Relaxed surfaces of Zr3O (P63/mmc)

Miller indices refer to the conventional cell with roughly a = 3.3 Å, c = 15.6 Å. A slab's termination, or an adsorbate's site, needn't be the most stable one. Unless it was free, the lattice is the bulk crystal's, which may come from another functional.

A (0001) slab (4 O and 12 Zr atoms), relaxed in r2SCAN:
16
Lattice="3.2621 0 0 0 5.6501 0 0 0 30.6995" pbc="T T F"
O 0 0.102 7.892
Zr 1.631 4.77 8.685
Zr 0 1.852 8.991
Zr 0 3.732 11.411
Zr 1.631 0.876 11.461
Zr 1.631 4.717 13.979
Zr 0 1.895 14.06
O 1.631 2.889 15.345
O 0 5.586 15.354
Zr 1.631 0.93 16.639
Zr 0 3.758 16.72
Zr 0 1.949 19.238
Zr 1.631 4.743 19.289
Zr 1.631 0.973 21.708
Zr 0 3.706 22.015
O 1.631 2.723 22.808

A (0001) slab (2 O and 6 Zr atoms), relaxed in r2SCAN with the first 3 atoms held:
8
Lattice="3.2621 0 0 -1.631 2.825 0 0 0 29.3494" pbc="T T F"
Zr 0 1.883 14
O 0 0 15.35
Zr 1.631 0.942 16.7
O 0 0 7.822
Zr 0 1.883 8.677
Zr 1.631 0.942 11.447
Zr 0 1.883 19.302
Zr 1.631 0.942 21.741

A (10-13) slab (20 O and 60 Zr atoms), relaxed in r2SCAN:
80
Lattice="6.5242 0 0 1.631 17.841 0 0 0 27.4297" pbc="T T F"
O 1.629 17.8 7.832
Zr 1.638 15.81 8.427
O 1.623 8.345 8.525
O 4.893 8.338 8.509
Zr 1.692 4.022 8.669
Zr 4.812 4.021 8.669
Zr 3.266 9.821 8.676
Zr 6.512 9.807 8.662
Zr 4.891 15.775 8.747
Zr 1.625 0.665 8.919
Zr 4.899 0.664 8.924
Zr 4.873 12.735 8.947
Zr 1.636 12.718 9.032
Zr 3.261 6.775 9.053
Zr 6.524 6.753 9.066
O 3.091 16.538 10.023
O 6.696 16.542 10.03
Zr 6.516 2.614 10.805
Zr 3.249 2.568 11.035
Zr 3.277 14.482 11.039
Zr 6.509 14.477 11.016
Zr 1.628 8.485 11.055
Zr 4.893 8.475 11.06
Zr 6.506 11.377 11.231
O 3.256 6.891 11.313
O 6.527 6.87 11.294
Zr 3.269 11.359 11.274
Zr 1.642 5.258 11.433
Zr 4.879 5.257 11.432
Zr 4.891 17.213 11.419
Zr 1.635 17.356 11.516
O 1.612 15.204 12.445
O 4.91 15.154 12.576
Zr 1.626 13.047 13.449
Zr 4.897 13.022 13.465
Zr 1.687 1.186 13.632
Zr 4.846 1.201 13.615
Zr 6.522 7.208 13.555
Zr 3.258 7.251 13.601
O 1.631 5.565 13.715
O 4.893 5.565 13.715
Zr 6.528 3.88 13.828
Zr 1.575 9.945 13.797
Zr 4.94 9.93 13.815
Zr 3.264 3.923 13.875
Zr 3.267 15.925 13.981
Zr 6.52 15.95 13.964
O 6.507 13.818 14.854
O 3.282 13.768 14.985
Zr 3.258 11.616 15.914
Zr 1.62 5.873 15.997
Zr 4.907 5.874 15.997
Zr 6.527 11.759 16.011
O 6.53 4.24 16.117
O 3.259 4.261 16.136
Zr 1.624 17.613 16.156
Zr 4.911 17.595 16.199
Zr 1.634 2.646 16.374
Zr 4.893 2.656 16.369
Zr 6.537 8.563 16.394
Zr 1.616 14.49 16.391
Zr 4.908 14.495 16.413
Zr 3.271 8.517 16.625
O 1.802 12.434 17.406
O 4.722 12.43 17.399
Zr 3.263 4.378 18.364
Zr 6.525 4.356 18.377
Zr 3.257 16.254 18.397
Zr 1.637 10.466 18.511
Zr 4.887 10.467 18.506
Zr 6.544 16.237 18.483
Zr 6.526 13.197 18.683
Zr 3.274 1.324 18.768
Zr 6.52 1.31 18.754
Zr 1.57 7.109 18.761
Zr 4.974 7.11 18.76
O 1.639 2.786 18.905
O 4.893 2.793 18.921
Zr 3.256 13.162 19.002
O 3.264 11.172 19.597
